Relaxed structures: Fm-3m Rh(110) on F-43m DyNiSb(110)

3 cells of Rh(110) on 1 of DyNiSb(110), with [1-1-2] along [1-10]; the film is strained by −4.2% and −4.2% in the plane and +4.0% along its normal. The learned potential PET-MAD placed the film on the substrate, for up to three pairs of terminations. DFT then relaxed up to 6 Å on each side of the interface, with the rest of the substrate held and the rest of the film rigid, and the same atoms of each slab alone.

The interface (10 Dy, 10 Ni, 27 Rh and 10 Sb atoms), relaxed in r2SCAN+rVV10:
57
Lattice="4.4503 0 0 0 6.2937 0 0 0 48" pbc="T T F"
Sb 2.225 0.064 7.389
Dy 2.222 3.194 7.448
Ni 4.447 1.507 7.641
Sb 4.448 3.159 9.68
Ni 2.225 4.696 9.698
Dy 0 6.29 9.704
Sb 2.225 0 11.934
Ni 0 1.573 11.934
Dy 2.225 3.147 11.934
Dy 0 0 14.159
Sb 0 3.147 14.159
Ni 2.225 4.72 14.159
Sb 2.225 0 16.384
Ni 0 1.573 16.384
Dy 2.225 3.147 16.384
Dy 0 0 18.61
Sb 0 3.147 18.61
Ni 2.225 4.72 18.61
Sb 2.225 0 20.835
Ni 0 1.573 20.835
Dy 2.225 3.147 20.835
Sb 4.444 3.14 23.037
Ni 2.223 4.726 23.049
Dy 0 6.287 23.078
Dy 2.206 3.123 25.224
Ni 4.443 1.554 25.277
Sb 2.227 6.28 25.334
Sb 4.392 3.267 27.341
Ni 2.207 4.707 27.485
Dy 0.001 0.126 27.728
Rh 2.329 0.008 29.588
Rh 3.773 2.157 29.611
Rh 0.884 4.221 29.62
Rh 0.089 0.035 30.948
Rh 1.578 2.108 30.942
Rh 3.058 4.249 30.987
Rh 2.316 0.038 32.367
Rh 3.798 2.131 32.36
Rh 0.83 4.228 32.352
Rh 0.091 0.033 33.762
Rh 1.574 2.131 33.757
Rh 3.061 4.227 33.764
Rh 2.316 0.033 35.156
Rh 3.799 2.131 35.156
Rh 0.832 4.229 35.156
Rh 0.09 0.033 36.501
Rh 1.574 2.131 36.501
Rh 3.057 4.229 36.501
Rh 2.316 0.033 37.905
Rh 3.799 2.131 37.905
Rh 0.832 4.229 37.905
Rh 0.091 0.032 39.313
Rh 1.574 2.129 39.313
Rh 3.058 4.227 39.313
Rh 2.318 0.031 40.609
Rh 3.801 2.129 40.609
Rh 0.834 4.227 40.609

The slab of F-43m DyNiSb(110) alone (10 Dy, 10 Ni and 10 Sb atoms), relaxed in r2SCAN+rVV10:
30
Lattice="4.4503 0 0 0 6.2937 0 0 0 33.6" pbc="T T F"
Sb 2.225 0.064 6.696
Dy 2.222 3.194 6.755
Ni 4.447 1.507 6.948
Sb 4.448 3.159 8.987
Ni 2.225 4.696 9.005
Dy 0 6.29 9.011
Sb 2.225 0 11.241
Ni 0 1.573 11.241
Dy 2.225 3.147 11.241
Dy 0 0 13.466
Sb 0 3.147 13.466
Ni 2.225 4.72 13.466
Sb 2.225 0 15.691
Ni 0 1.573 15.691
Dy 2.225 3.147 15.691
Dy 0 0 17.916
Sb 0 3.147 17.916
Ni 2.225 4.72 17.916
Sb 2.225 0 20.142
Ni 0 1.573 20.142
Dy 2.225 3.147 20.142
Sb 0 3.142 22.36
Ni 2.225 4.727 22.351
Dy 0 6.283 22.365
Sb 2.225 0.023 24.596
Ni 0 1.509 24.585
Dy 2.225 3.147 24.591
Ni 2.225 4.699 26.591
Dy 0 0.018 26.79
Sb 0 3.184 26.885

The strained slab of Fm-3m Rh(110) alone (27 Rh atoms), relaxed in r2SCAN+rVV10:
27
Lattice="4.4503 0 0 0 6.2937 0 0 0 24" pbc="T T F"
Rh 2.304 0.016 6.536
Rh 3.788 2.114 6.536
Rh 0.821 4.212 6.536
Rh 0.079 0.016 7.83
Rh 1.563 2.114 7.83
Rh 3.046 4.212 7.83
Rh 2.304 0.016 9.235
Rh 3.788 2.114 9.235
Rh 0.821 4.212 9.235
Rh 0.079 0.017 10.634
Rh 1.562 2.114 10.634
Rh 3.046 4.212 10.634
Rh 2.304 0.017 12.01
Rh 3.788 2.115 12.01
Rh 0.821 4.212 12.01
Rh 0.079 0.017 13.356
Rh 1.562 2.114 13.356
Rh 3.046 4.212 13.356
Rh 2.304 0.017 14.76
Rh 3.788 2.115 14.76
Rh 0.821 4.213 14.76
Rh 0.079 0.015 16.168
Rh 1.562 2.113 16.168
Rh 3.046 4.211 16.168
Rh 2.306 0.015 17.463
Rh 3.79 2.113 17.463
Rh 0.823 4.21 17.463
